Relaxed structures: Im-3m Li(110) on R-3m MgCN2(01-12)

12 cells of Li(110) on 6 of MgCN2(01-12), with [1-10] along [2-1-10]; the film is strained by −1.0% and −2.8% in the plane and +1.5% along its normal. The learned potential PET-MAD placed the film on the substrate, for up to three pairs of terminations. DFT then relaxed up to 6 Å on each side of the interface, with the rest of the substrate held and the rest of the film rigid, and the same atoms of each slab alone.

The strained slab of Im-3m Li(110) alone (Li60), relaxed in r2SCAN+rVV10:
60
Lattice="9.7286 0 0 0 10.1284 0 0 0 23.04" pbc="T T F"
Li 1.645 0.293 6.627
Li 6.509 0.293 6.627
Li 4.077 1.981 6.627
Li 8.941 1.981 6.627
Li 1.645 3.669 6.627
Li 6.509 3.669 6.627
Li 4.077 5.357 6.627
Li 8.941 5.357 6.627
Li 1.645 7.045 6.627
Li 6.509 7.045 6.627
Li 4.077 8.733 6.627
Li 8.941 8.733 6.627
Li 4.084 0.291 9.057
Li 8.948 0.291 9.057
Li 1.652 1.979 9.057
Li 6.516 1.979 9.057
Li 4.084 3.667 9.057
Li 8.948 3.667 9.057
Li 1.652 5.355 9.057
Li 6.516 5.355 9.057
Li 4.084 7.043 9.057
Li 8.948 7.043 9.057
Li 1.652 8.731 9.057
Li 6.516 8.731 9.057
Li 1.656 0.287 11.517
Li 6.52 0.287 11.517
Li 4.088 1.975 11.517
Li 8.952 1.975 11.517
Li 1.656 3.663 11.517
Li 6.52 3.663 11.517
Li 4.088 5.351 11.517
Li 8.952 5.351 11.517
Li 1.656 7.039 11.517
Li 6.52 7.039 11.517
Li 4.088 8.727 11.517
Li 8.952 8.727 11.517
Li 4.085 0.291 13.959
Li 8.95 0.291 13.959
Li 1.653 1.979 13.959
Li 6.517 1.979 13.959
Li 4.085 3.667 13.959
Li 8.95 3.667 13.959
Li 1.653 5.355 13.959
Li 6.517 5.355 13.959
Li 4.085 7.043 13.959
Li 8.95 7.043 13.959
Li 1.653 8.731 13.959
Li 6.517 8.731 13.959
Li 1.646 0.293 16.347
Li 6.51 0.293 16.347
Li 4.078 1.981 16.347
Li 8.942 1.981 16.347
Li 1.646 3.669 16.347
Li 6.51 3.669 16.347
Li 4.078 5.357 16.347
Li 8.942 5.357 16.347
Li 1.646 7.045 16.347
Li 6.51 7.045 16.347
Li 4.078 8.733 16.347
Li 8.942 8.733 16.347
